Relaxed point defects in Ge4Sn3TiO12 (R-3)

Each is one defect in a periodic cell, named by the atoms that it adds and removes. Nearby atoms may have rearranged, and its site needn't be the most stable one. Unless it was free, the lattice is the bulk crystal's, which may come from another functional.

One Ti vacancy (Ge24O72Sn18Ti5), relaxed in r2SCAN:
119
Lattice="7.4193 4.2836 0 0 8.5671 0 2.4731 1.4279 28.7075" pbc="T T T"
Ti 7.171 10.25 0.139
O 3.609 4.328 0.655
Ge 4.938 8.66 0.872
O 1.556 2.83 1.042
O 6.453 5.682 1.028
O 1.519 5.768 1.018
O 4.061 7.126 0.975
O 1.592 8.567 0.976
O 6.592 11.483 1.244
O 6.63 8.526 1.287
O 3.861 9.928 1.341
Ge 2.336 4.32 2.07
Ge 7.414 4.358 2.101
Sn 2.481 1.447 4.855
Sn 4.954 5.727 4.862
Sn 7.427 10.016 4.862
O 0.681 1.447 6.018
O 3.383 3.007 6.018
O 0.908 4.17 6.016
O 5.854 4.171 6.015
O 3.154 5.73 6.016
O 0.909 7.289 6.017
O 5.855 7.287 6.011
O 3.382 8.452 6.014
O 5.626 10.014 6.014
Ge 4.954 2.875 7.057
Ge 2.482 4.302 7.055
Ge 7.428 4.303 7.055
Ge 2.482 7.158 7.057
Ge 7.428 7.157 7.056
Ge 4.954 8.585 7.053
O 1.582 3.006 8.097
O 4.054 4.172 8.098
O 1.809 5.729 8.096
O 6.753 5.729 8.096
O 4.056 7.288 8.095
O 1.581 8.455 8.097
O 6.526 8.454 8.092
O 4.282 10.012 8.095
O 6.529 11.572 8.094
Sn 7.427 10.012 9.249
Sn 2.483 1.446 9.251
Sn 4.955 5.73 9.252
Sn 2.502 7.142 12.169
Sn 7.448 7.142 12.168
Sn 4.975 11.426 12.168
O 3.175 2.859 13.324
O 5.876 4.416 13.324
O 3.401 5.582 13.324
O 8.347 5.582 13.324
O 5.648 7.143 13.324
O 3.403 8.7 13.324
O 8.35 8.7 13.324
O 5.874 9.866 13.324
O 8.121 11.426 13.324
Ge 2.502 4.286 14.365
Ge 4.975 5.714 14.362
Ge 4.975 8.569 14.365
Ge 2.502 9.997 14.362
Ge 7.448 9.997 14.362
Ge 7.449 12.853 14.365
O 1.829 2.857 15.403
O 4.077 4.417 15.403
O 1.601 5.583 15.404
O 6.547 5.583 15.404
O 4.302 7.14 15.403
O 1.603 8.701 15.403
O 6.55 8.701 15.403
O 4.074 9.867 15.403
O 6.776 11.424 15.403
Sn 2.503 7.141 16.558
Sn 7.449 7.141 16.558
Sn 4.976 11.425 16.558
Sn 2.523 4.271 19.473
Sn 4.998 8.554 19.473
Sn 7.469 12.839 19.474
O 3.422 2.713 20.629
O 5.67 4.272 20.631
O 3.425 5.829 20.629
O 8.37 5.83 20.631
O 5.896 6.994 20.631
O 3.197 8.555 20.627
O 8.143 8.555 20.628
O 5.898 10.113 20.627
O 8.369 11.279 20.627
Ge 4.997 5.698 21.671
Ge 2.523 7.127 21.665
Ge 7.47 7.127 21.669
Ge 2.524 9.982 21.669
Ge 7.47 9.982 21.669
Ge 4.997 11.409 21.668
O 4.324 4.269 22.711
O 6.57 5.83 22.713
O 4.095 6.994 22.71
O 9.044 6.996 22.71
O 6.798 8.554 22.708
O 4.098 10.113 22.706
O 9.043 10.114 22.707
O 6.569 11.279 22.708
O 9.271 12.837 22.706
Sn 2.524 4.271 23.862
Sn 4.994 8.555 23.865
Sn 7.474 12.836 23.866
Ge 2.489 1.453 26.561
Ge 7.343 9.934 26.594
O 5.543 4.139 27.322
O 8.252 5.761 27.419
O 5.717 7.248 27.38
O 3.155 8.518 27.636
O 5.67 9.994 27.623
O 3.231 2.867 27.684
O 3.227 5.73 27.689
O 8.183 8.493 27.651
Ge 4.995 5.709 27.786
O 7.998 11.019 28.012
Ti 7.477 6.862 28.546
Ti 9.843 8.49 28.643
Ti 5.042 2.955 28.701
Ti 4.815 8.629 28.702
